Relaxed structures: AlAs0.375P0.625/AlP on GaP(001)

Each layer is strained to the substrate's lattice, and an alloy is one quasirandom cell.

A superlattice of the two layers (Al48As11P37), relaxed in r2SCAN:
96
Lattice="7.6863 0 0 0 7.6863 0 0 0 33.3793" pbc="T T T"
Al 7.644 0 0.67
Al 7.644 3.843 0.67
Al 3.887 3.854 0.686
Al 3.887 7.675 0.686
As 1.915 3.853 2.093
P 5.772 3.852 2.097
As 1.915 7.677 2.093
P 5.772 7.678 2.097
Al 1.922 1.922 3.533
Al 5.767 1.922 3.458
Al 5.803 5.765 3.492
Al 1.882 5.765 3.567
P 7.667 5.765 4.942
As 3.863 1.922 4.958
As 7.668 1.922 4.957
As 3.861 5.765 4.953
Al 3.849 3.846 6.418
Al 7.68 3.892 6.368
Al 7.68 7.638 6.368
Al 3.849 7.683 6.418
P 1.905 3.858 7.763
P 5.781 3.859 7.763
P 1.905 7.671 7.763
P 5.781 7.671 7.763
Al 1.875 1.922 9.117
Al 5.81 1.922 9.102
Al 5.768 5.765 9.147
Al 1.919 5.765 9.162
As 3.853 1.922 10.527
P 7.674 1.922 10.526
P 3.855 5.765 10.523
P 7.675 5.765 10.525
Al 7.646 3.845 11.894
Al 3.885 3.892 11.94
Al 3.885 7.638 11.94
Al 7.646 7.684 11.894
As 1.906 3.861 13.335
P 5.782 3.86 13.333
As 1.906 7.668 13.335
P 5.782 7.669 13.333
Al 5.767 1.922 14.683
Al 5.817 5.765 14.737
Al 1.921 1.922 14.764
Al 1.868 5.765 14.819
As 3.867 1.922 16.185
As 7.664 1.922 16.186
As 3.864 5.765 16.183
P 7.663 5.765 16.206
Al 3.853 3.846 17.646
Al 7.675 3.878 17.616
Al 3.853 7.684 17.646
Al 7.675 7.651 17.616
P 1.913 3.849 18.989
P 5.772 3.849 19.011
P 1.913 7.68 18.989
P 5.772 7.68 19.011
Al 1.913 1.922 20.357
Al 5.773 1.922 20.37
Al 1.921 5.765 20.369
Al 5.765 5.765 20.382
P 0.003 1.922 21.741
P 3.84 1.922 21.727
P 0.003 5.765 21.744
P 3.84 5.765 21.741
Al 0.001 0.001 23.109
Al 3.842 0.003 23.104
Al 0.001 3.842 23.109
Al 3.842 3.84 23.104
P 1.923 0.001 24.475
P 5.763 0.001 24.475
P 1.923 3.842 24.475
P 5.763 3.842 24.475
Al 1.922 1.922 25.843
Al 5.764 1.922 25.846
Al 1.922 5.765 25.842
Al 5.764 5.765 25.845
P 0.003 1.922 27.212
P 3.841 1.922 27.212
P 0.002 5.765 27.214
P 3.841 5.765 27.212
Al 0.005 0.001 28.582
Al 3.839 0 28.58
Al 0.005 3.842 28.582
Al 3.839 3.843 28.58
P 5.763 0.002 29.939
P 5.763 3.841 29.939
P 1.923 0.002 29.961
P 1.923 3.841 29.961
Al 1.928 1.922 31.338
Al 5.758 1.922 31.308
Al 1.922 5.765 31.329
Al 5.765 5.765 31.299
P 3.859 1.922 32.704
P 7.671 1.922 32.684
P 3.859 5.765 32.684
P 7.671 5.765 32.682
